Relaxed structures: Pna21 ZnSiN2(010) on Cmcm Ta3N5(110)

2 cells of ZnSiN2(010) on 1 of Ta3N5(110), with [100] along [1-10]; the film is strained by +4.7% and +2.3% in the plane and −2.1% along its normal. The learned potential PET-MAD placed the film on the substrate, for up to three pairs of terminations. DFT then relaxed up to 6 Å on each side of the interface, with the rest of the substrate held and the rest of the film rigid, and the same atoms of each slab alone.

The interface (118 N, 24 Si, 42 Ta and 24 Zn atoms), relaxed in r2SCAN+rVV10:
208
Lattice="5.4743 0 0 0 10.272 0 0 0 56" pbc="T T F"
N 0.017 5.902 6.801
N 0.022 9.509 6.803
N 0.725 2.568 7.104
Ta 0.86 7.705 7.337
Ta 1.366 0.642 7.522
Ta 1.364 4.5 7.522
N 2.422 6.398 7.644
N 2.427 9.009 7.639
N 3.302 1.212 8.004
N 3.303 3.927 7.999
Ta 4.069 5.758 8.28
Ta 4.071 9.65 8.282
Ta 4.644 2.568 8.557
N 5.16 7.705 8.828
N 0.367 0.751 9.09
N 0.366 4.384 9.089
N 3.914 5.898 10.395
N 3.913 9.512 10.394
N 4.569 2.568 10.651
Ta 4.955 7.702 10.854
Ta 0.092 0.607 11.082
Ta 0.092 4.526 11.082
N 0.919 6.36 11.435
N 0.922 9.046 11.436
N 1.83 1.224 11.702
N 1.83 3.912 11.702
Ta 2.659 5.753 12.016
Ta 2.659 9.655 12.016
Ta 3.265 2.568 12.245
N 3.649 7.704 12.39
N 4.333 0.757 12.649
N 4.333 4.379 12.649
N 2.53 5.893 14.038
N 2.53 9.515 14.038
N 3.214 2.568 14.297
Ta 3.597 7.704 14.442
Ta 4.203 0.617 14.671
Ta 4.203 4.519 14.671
N 5.033 6.36 14.985
N 5.033 9.048 14.985
N 0.459 1.224 15.326
N 0.459 3.912 15.326
Ta 1.289 5.753 15.64
Ta 1.289 9.655 15.64
Ta 1.895 2.568 15.869
N 2.278 7.704 16.014
N 2.962 0.757 16.273
N 2.962 4.379 16.273
N 1.159 5.893 17.662
N 1.159 9.515 17.662
N 1.843 2.568 17.92
Ta 2.226 7.704 18.065
Ta 2.832 0.617 18.294
Ta 2.832 4.519 18.294
N 3.662 6.36 18.608
N 3.662 9.048 18.608
N 4.563 1.224 18.949
N 4.563 3.912 18.949
Ta 5.392 5.753 19.263
Ta 5.392 9.655 19.263
Ta 0.524 2.568 19.492
N 0.907 7.704 19.637
N 1.591 0.757 19.896
N 1.591 4.379 19.896
N 5.263 5.893 21.285
N 5.263 9.515 21.285
N 0.472 2.568 21.544
Ta 0.856 7.704 21.689
Ta 1.462 0.617 21.918
Ta 1.462 4.519 21.918
N 2.291 6.36 22.232
N 2.291 9.048 22.232
N 3.192 1.224 22.573
N 3.192 3.912 22.573
Ta 4.021 5.753 22.886
Ta 4.021 9.655 22.886
Ta 4.627 2.568 23.116
N 5.011 7.704 23.261
N 0.221 0.757 23.519
N 0.221 4.379 23.519
N 3.892 5.893 24.908
N 3.892 9.515 24.908
N 4.576 2.568 25.167
Ta 4.959 7.704 25.312
Ta 0.091 0.617 25.541
Ta 0.091 4.519 25.541
N 0.913 6.357 25.852
N 0.92 9.052 25.853
N 1.832 1.232 26.162
N 1.818 3.9 26.182
Ta 2.637 5.724 26.505
Ta 2.647 9.676 26.501
Ta 3.282 2.551 26.724
N 3.614 7.719 26.885
N 4.317 4.343 27.128
N 4.348 0.784 27.172
N 2.504 5.853 28.488
N 2.473 9.606 28.503
N 3.171 2.53 28.829
Ta 3.459 7.681 28.895
Ta 4.26 4.546 29.148
Ta 4.191 0.61 29.249
N 4.948 9.06 29.407
N 4.943 6.37 29.52
N 0.511 3.865 29.72
N 0.359 1.314 30.118
Ta 1.247 5.763 30.13
Ta 1.229 9.551 30.057
N 1.909 7.704 30.25
Ta 2.02 2.581 30.379
N 3.007 4.496 30.71
N 2.961 0.554 30.876
N 1.084 5.477 32.17
N 0.974 9.83 32.221
Zn 0.292 1.456 32.298
Si 2.584 4.631 32.378
Si 2.713 9.832 32.387
N 2.458 2.848 32.485
Zn 1.154 7.503 32.491
N 3.081 8.179 32.557
Zn 5.395 4.676 33.65
N 3.512 5.424 33.599
N 3.443 0.376 33.703
Si 3.365 2.106 33.804
Si 3.621 7.211 33.813
N 5.117 2.559 33.873
Zn 5.272 9.643 33.877
N 5.302 7.641 34.059
N 2.413 2.574 35.191
N 2.538 7.628 35.206
Si 0.705 2.064 35.285
Zn 2.648 4.648 35.342
Zn 2.608 9.729 35.348
Si 0.834 7.147 35.384
N 0.679 0.298 35.464
N 0.722 5.387 35.471
N 0.017 2.842 36.681
N 0.095 7.987 36.734
Zn 3.576 2.04 36.84
Si 5.47 4.603 36.848
Zn 3.646 7.179 36.87
Si 5.47 9.752 36.86
N 3.766 5.099 37.016
N 3.754 10.231 37.011
N 1.021 5.098 38.216
N 1.021 10.234 38.216
Zn 0.875 2.046 38.388
Si 2.733 4.611 38.376
Zn 0.875 7.182 38.388
Si 2.733 9.746 38.376
N 2.801 2.846 38.535
N 2.801 7.982 38.535
N 3.434 0.279 39.758
N 3.434 5.415 39.758
Si 3.511 2.043 39.916
Zn 5.373 4.615 39.901
Si 3.511 7.179 39.916
Zn 5.373 9.751 39.901
N 5.225 2.531 40.07
N 5.225 7.667 40.07
N 2.488 2.533 41.28
N 2.488 7.669 41.28
Si 0.775 2.044 41.435
Zn 2.635 4.616 41.448
Si 0.775 7.18 41.435
Zn 2.635 9.752 41.448
N 0.695 0.278 41.589
N 0.695 5.414 41.589
N 0.063 2.844 42.816
N 0.063 7.98 42.816
Zn 3.611 2.046 42.962
Si 5.469 4.61 42.972
Zn 3.611 7.182 42.962
Si 5.469 9.746 42.972
N 3.758 5.096 43.131
N 3.758 10.232 43.131
N 1.021 5.098 44.333
N 1.021 10.234 44.333
Zn 0.875 2.044 44.495
Si 2.734 4.61 44.498
Zn 0.875 7.18 44.495
Si 2.734 9.746 44.498
N 2.799 2.845 44.642
N 2.799 7.981 44.642
N 3.433 0.274 45.881
N 3.433 5.41 45.881
Si 3.501 2.038 46.021
Zn 5.361 4.615 45.963
Si 3.501 7.174 46.021
Zn 5.361 9.751 45.963
N 5.226 2.519 46.158
N 5.226 7.655 46.158
N 2.478 2.541 47.396
N 2.478 7.677 47.396
Si 0.778 2.07 47.558
Si 0.778 7.206 47.558
N 0.73 0.303 47.736
Zn 2.58 4.605 47.662
N 0.73 5.439 47.736
Zn 2.58 9.741 47.662
Si 5.148 4.541 48.74
Si 5.148 9.677 48.74
Zn 3.736 1.925 48.94
N 5.473 2.902 48.861
Zn 3.736 7.061 48.94
N 5.473 8.038 48.861
N 3.71 0.042 49.215
N 3.71 5.178 49.215

The strained slab of Pna21 ZnSiN2(010) alone (48 N, 24 Si and 24 Zn atoms), relaxed in r2SCAN+rVV10:
96
Lattice="5.4743 0 0 0 10.272 0 0 0 30.24" pbc="T T F"
N 0.946 0.03 6.584
N 0.946 5.166 6.584
Zn 0.967 1.92 6.853
N 2.716 2.897 6.93
Zn 0.967 7.056 6.853
N 2.716 8.033 6.93
Si 2.392 4.535 7.039
Si 2.392 9.672 7.039
N 3.446 0.299 8.054
Zn 5.298 4.598 8.139
N 3.446 5.435 8.054
Zn 5.297 9.734 8.139
Si 3.496 2.066 8.231
Si 3.496 7.202 8.231
N 5.196 2.538 8.399
N 5.196 7.674 8.399
N 2.469 2.513 9.631
N 2.469 7.649 9.631
Si 0.748 2.035 9.771
Zn 2.604 4.611 9.826
Si 0.748 7.171 9.771
Zn 2.604 9.747 9.826
N 0.676 0.273 9.913
N 0.677 5.409 9.913
N 0.044 2.842 11.151
N 0.043 7.978 11.151
Zn 3.594 2.039 11.296
Si 5.453 4.606 11.293
Zn 3.594 7.175 11.296
Si 5.453 9.742 11.293
N 3.741 5.092 11.46
N 3.741 10.228 11.46
N 1.002 5.091 12.662
N 1.002 10.227 12.662
Zn 0.856 2.039 12.834
Si 2.713 4.604 12.821
Zn 0.856 7.176 12.834
Si 2.713 9.74 12.821
N 2.782 2.839 12.98
N 2.782 7.975 12.98
N 3.415 0.272 14.204
N 3.415 5.408 14.204
Zn 5.354 4.609 14.346
Zn 5.354 9.745 14.346
Si 3.491 2.037 14.361
Si 3.491 7.173 14.361
N 5.206 2.524 14.515
N 5.206 7.66 14.515
N 2.469 2.527 15.726
N 2.469 7.663 15.726
Si 0.755 2.038 15.881
Zn 2.616 4.61 15.894
Si 0.755 7.173 15.881
Zn 2.616 9.746 15.894
N 0.676 0.272 16.035
N 0.676 5.408 16.035
N 0.044 2.838 17.262
N 0.044 7.974 17.262
Zn 3.592 2.039 17.407
Si 5.45 4.604 17.418
Zn 3.592 7.175 17.407
Si 5.45 9.74 17.418
N 3.738 5.09 17.577
N 3.738 10.226 17.577
N 1.002 5.091 18.778
N 1.002 10.227 18.778
Zn 0.856 2.038 18.94
Si 2.715 4.603 18.944
Zn 0.856 7.174 18.94
Si 2.715 9.739 18.944
N 2.779 2.838 19.088
N 2.779 7.975 19.088
N 3.413 0.268 20.327
N 3.413 5.404 20.327
Zn 5.342 4.609 20.409
Zn 5.342 9.745 20.409
Si 3.481 2.032 20.467
Si 3.481 7.168 20.467
N 5.206 2.513 20.604
N 5.206 7.649 20.604
N 2.458 2.534 21.842
N 2.458 7.67 21.842
Si 0.759 2.063 22.003
Si 0.759 7.199 22.003
Zn 2.561 4.599 22.108
Zn 2.561 9.735 22.108
N 0.711 0.297 22.181
N 0.711 5.433 22.181
Si 5.129 4.535 23.186
Si 5.129 9.671 23.186
N 5.454 2.896 23.306
N 5.454 8.032 23.306
Zn 3.717 1.919 23.386
Zn 3.717 7.055 23.386
N 3.691 0.036 23.661
N 3.691 5.172 23.661

The interface (118 N, 24 Si, 42 Ta and 24 Zn atoms), relaxed in r2SCAN+rVV10:
208
Lattice="5.4743 0 0 0 10.272 0 0 0 56" pbc="T T F"
N 0.017 5.902 6.87
N 0.022 9.509 6.872
N 0.725 2.568 7.174
Ta 0.86 7.705 7.406
Ta 1.366 0.642 7.591
Ta 1.364 4.5 7.591
N 2.422 6.398 7.713
N 2.427 9.009 7.709
N 3.302 1.212 8.073
N 3.303 3.927 8.068
Ta 4.069 5.758 8.349
Ta 4.071 9.65 8.351
Ta 4.644 2.568 8.626
N 5.16 7.705 8.897
N 0.367 0.751 9.159
N 0.366 4.384 9.159
N 3.914 5.898 10.464
N 3.913 9.512 10.464
N 4.569 2.568 10.72
Ta 4.955 7.702 10.923
Ta 0.092 0.607 11.151
Ta 0.092 4.526 11.151
N 0.919 6.36 11.504
N 0.922 9.046 11.505
N 1.83 1.224 11.772
N 1.83 3.912 11.772
Ta 2.659 5.753 12.085
Ta 2.659 9.655 12.085
Ta 3.265 2.568 12.315
N 3.649 7.704 12.46
N 4.333 0.757 12.718
N 4.333 4.379 12.718
N 2.53 5.893 14.107
N 2.53 9.515 14.107
N 3.214 2.568 14.366
Ta 3.597 7.704 14.511
Ta 4.203 0.617 14.74
Ta 4.203 4.519 14.74
N 5.033 6.36 15.054
N 5.033 9.048 15.054
N 0.459 1.224 15.395
N 0.459 3.912 15.395
Ta 1.289 5.753 15.709
Ta 1.289 9.655 15.709
Ta 1.895 2.568 15.938
N 2.278 7.704 16.083
N 2.962 0.757 16.342
N 2.962 4.379 16.342
N 1.159 5.893 17.731
N 1.159 9.515 17.731
N 1.843 2.568 17.989
Ta 2.226 7.704 18.134
Ta 2.832 0.617 18.364
Ta 2.832 4.519 18.364
N 3.662 6.36 18.678
N 3.662 9.048 18.678
N 4.563 1.224 19.018
N 4.563 3.912 19.018
Ta 5.392 5.753 19.332
Ta 5.392 9.655 19.332
Ta 0.524 2.568 19.561
N 0.907 7.704 19.706
N 1.591 0.757 19.965
N 1.591 4.379 19.965
N 5.263 5.893 21.354
N 5.263 9.515 21.354
N 0.472 2.568 21.613
Ta 0.856 7.704 21.758
Ta 1.462 0.617 21.987
Ta 1.462 4.519 21.987
N 2.291 6.36 22.301
N 2.291 9.048 22.301
N 3.192 1.224 22.642
N 3.192 3.912 22.642
Ta 4.021 5.753 22.956
Ta 4.021 9.655 22.956
Ta 4.627 2.568 23.185
N 5.011 7.704 23.33
N 0.221 0.757 23.589
N 0.221 4.379 23.589
N 3.892 5.893 24.977
N 3.892 9.515 24.977
N 4.576 2.568 25.236
Ta 4.959 7.704 25.381
Ta 0.091 0.617 25.611
Ta 0.091 4.519 25.611
N 0.917 6.356 25.89
N 0.921 9.051 25.914
N 1.819 3.904 26.243
N 1.823 1.227 26.256
Ta 2.64 5.743 26.536
Ta 2.65 9.65 26.589
Ta 3.271 2.545 26.79
N 3.632 7.713 26.988
N 4.329 0.778 27.22
N 4.31 4.351 27.196
N 2.453 5.881 28.511
N 2.451 9.552 28.584
N 3.193 2.531 28.913
Ta 3.497 7.7 29.061
Ta 4.306 4.522 29.201
Ta 4.3 0.593 29.276
N 5.019 9.061 29.411
N 4.946 6.352 29.496
N 0.513 3.833 29.787
N 0.49 1.296 30.049
Ta 1.324 5.745 30.043
Ta 1.307 9.575 30.177
N 1.809 7.656 30.395
Ta 2.163 2.557 30.501
N 2.918 4.63 30.782
N 3.03 0.414 30.911
N 3.732 8.008 32.05
N 3.541 2.714 32.156
Zn 5.29 1.825 32.284
Si 3.716 4.438 32.316
Si 3.781 9.676 32.259
N 5.369 5.088 32.388
Zn 5.337 7.091 32.405
N 0.044 10.116 32.353
N 2.648 5.054 33.558
Zn 2.816 7.148 33.586
N 2.713 10.159 33.607
Si 0.943 4.559 33.703
Si 1.014 9.655 33.735
Zn 2.763 1.911 33.788
N 0.844 2.776 33.813
N 0.937 7.899 33.907
N 0.274 0.208 35.098
N 0.269 5.331 35.121
Si 0.179 1.968 35.245
Zn 3.806 4.561 35.25
Si 0.208 7.098 35.283
Zn 3.834 9.639 35.26
N 3.949 2.463 35.413
N 3.974 7.577 35.411
N 1.22 2.46 36.593
N 1.231 7.591 36.635
Si 2.931 1.967 36.771
Zn 1.08 4.537 36.793
Si 2.942 7.103 36.764
Zn 1.081 9.675 36.79
N 3.006 0.207 36.928
N 3.002 5.34 36.93
N 3.633 2.772 38.152
N 3.633 7.908 38.152
Zn 0.097 1.973 38.295
Si 3.709 4.537 38.31
Zn 0.097 7.109 38.295
Si 3.709 9.673 38.31
N 5.423 5.024 38.464
N 5.423 10.161 38.464
N 2.686 5.027 39.674
N 2.686 10.163 39.674
Zn 2.834 1.974 39.843
Si 0.973 4.538 39.829
Zn 2.834 7.11 39.843
Si 0.973 9.674 39.829
N 0.894 2.772 39.983
N 0.894 7.908 39.983
N 0.262 0.202 41.211
N 0.262 5.338 41.211
Si 0.193 1.968 41.367
Zn 3.809 4.539 41.356
Si 0.193 7.104 41.367
Zn 3.809 9.675 41.356
N 3.956 2.454 41.525
N 3.956 7.59 41.525
N 1.22 2.455 42.727
N 1.22 7.591 42.727
Si 2.931 1.968 42.886
Zn 1.073 4.54 42.899
Si 2.931 7.104 42.886
Zn 1.073 9.676 42.899
N 3 0.203 43.046
N 3 5.339 43.046
N 3.633 2.772 44.269
N 3.633 7.908 44.269
Zn 0.086 1.966 44.398
Si 3.703 4.539 44.432
Zn 0.086 7.102 44.398
Si 3.703 9.675 44.432
N 5.415 5.023 44.572
N 5.415 10.159 44.572
N 2.685 5.019 45.797
N 2.685 10.155 45.797
Zn 2.801 1.961 45.904
Si 0.97 4.531 45.927
Zn 2.801 7.097 45.904
Si 0.97 9.667 45.927
N 0.874 2.761 46.077
N 0.874 7.897 46.077
N 0.286 0.192 47.334
N 0.286 5.328 47.334
Si 0.208 1.953 47.501
Si 0.208 7.089 47.501
Zn 3.896 4.514 47.582
Zn 3.896 9.65 47.582
N 3.991 2.476 47.687
N 3.991 7.612 47.687
Si 2.785 1.742 48.675
Si 2.785 6.878 48.675
N 1.268 2.487 48.776
Zn 1.376 4.411 48.831
N 1.268 7.623 48.776
Zn 1.376 9.547 48.831
N 3.007 0.193 49.142
N 3.007 5.329 49.142

The strained slab of Pna21 ZnSiN2(010) alone (48 N, 24 Si and 24 Zn atoms), relaxed in r2SCAN+rVV10:
96
Lattice="5.4743 0 0 0 10.272 0 0 0 30.24" pbc="T T F"
N 3.615 2.745 6.578
N 3.615 7.882 6.578
Zn 5.266 1.846 6.877
N 5.345 5.045 6.944
Zn 5.266 6.982 6.877
N 5.345 10.181 6.944
Si 3.829 4.302 7.025
Si 3.829 9.438 7.025
N 2.625 5.036 8.023
N 2.625 10.172 8.023
Zn 2.721 1.938 8.132
Zn 2.721 7.074 8.132
Si 0.937 4.515 8.212
Si 0.937 9.651 8.212
N 0.863 2.756 8.387
N 0.863 7.892 8.387
N 0.273 0.187 9.639
N 0.273 5.323 9.638
Si 0.176 1.954 9.787
Zn 3.828 4.521 9.811
Si 0.177 7.091 9.787
Zn 3.828 9.657 9.811
N 3.939 2.441 9.927
N 3.94 7.577 9.926
N 1.208 2.447 11.141
N 1.208 7.583 11.142
Si 2.918 1.962 11.284
Zn 1.068 4.524 11.314
Si 2.919 7.099 11.284
Zn 1.069 9.66 11.314
N 2.992 0.197 11.447
N 2.992 5.333 11.447
N 3.618 2.763 12.674
N 3.618 7.899 12.674
Zn 0.083 1.964 12.817
Si 3.695 4.528 12.832
Zn 0.083 7.099 12.817
Si 3.695 9.664 12.832
N 5.409 5.015 12.986
N 5.409 10.151 12.986
N 2.672 5.017 14.197
N 2.672 10.153 14.197
Zn 2.82 1.965 14.365
Si 0.959 4.528 14.352
Zn 2.82 7.101 14.365
Si 0.959 9.664 14.352
N 0.879 2.763 14.506
N 0.879 7.899 14.506
N 0.247 0.193 15.733
N 0.247 5.329 15.733
Si 0.179 1.959 15.889
Zn 3.795 4.53 15.878
Si 0.179 7.095 15.889
Zn 3.795 9.666 15.878
N 3.942 2.445 16.048
N 3.942 7.581 16.048
N 1.205 2.446 17.249
N 1.205 7.582 17.249
Si 2.917 1.959 17.409
Zn 1.059 4.53 17.421
Si 2.917 7.095 17.409
Zn 1.059 9.666 17.421
N 2.986 0.194 17.568
N 2.986 5.33 17.568
N 3.618 2.763 18.791
N 3.618 7.899 18.791
Zn 0.072 1.957 18.92
Zn 0.072 7.093 18.92
Si 3.689 4.529 18.954
Si 3.689 9.665 18.954
N 5.401 5.014 19.094
N 5.401 10.15 19.094
N 2.67 5.009 20.319
N 2.67 10.145 20.319
Zn 2.787 1.952 20.427
Si 0.956 4.522 20.45
Zn 2.787 7.088 20.427
Si 0.956 9.658 20.45
N 0.86 2.752 20.599
N 0.86 7.888 20.599
N 0.271 0.183 21.857
N 0.271 5.319 21.857
Si 0.194 1.944 22.023
Si 0.194 7.08 22.023
Zn 3.882 4.505 22.104
Zn 3.882 9.641 22.104
N 3.977 2.467 22.209
N 3.977 7.603 22.209
Si 2.771 1.733 23.198
Si 2.771 6.869 23.198
N 1.254 2.478 23.298
N 1.254 7.614 23.298
Zn 1.361 4.402 23.353
Zn 1.361 9.538 23.353
N 2.993 0.184 23.664
N 2.993 5.32 23.664
